Relaxed crystal structures

Be2Zn (Fd-3m), relaxed in PBE:
{"group": "Fd-3m", "origin": 2, "cell": {"a": 6.212}, "sites": [["Zn", "8a", 0.125, 0.125, 0.125], ["Be", "16d", 0.5, 0.5, 0.5]]}
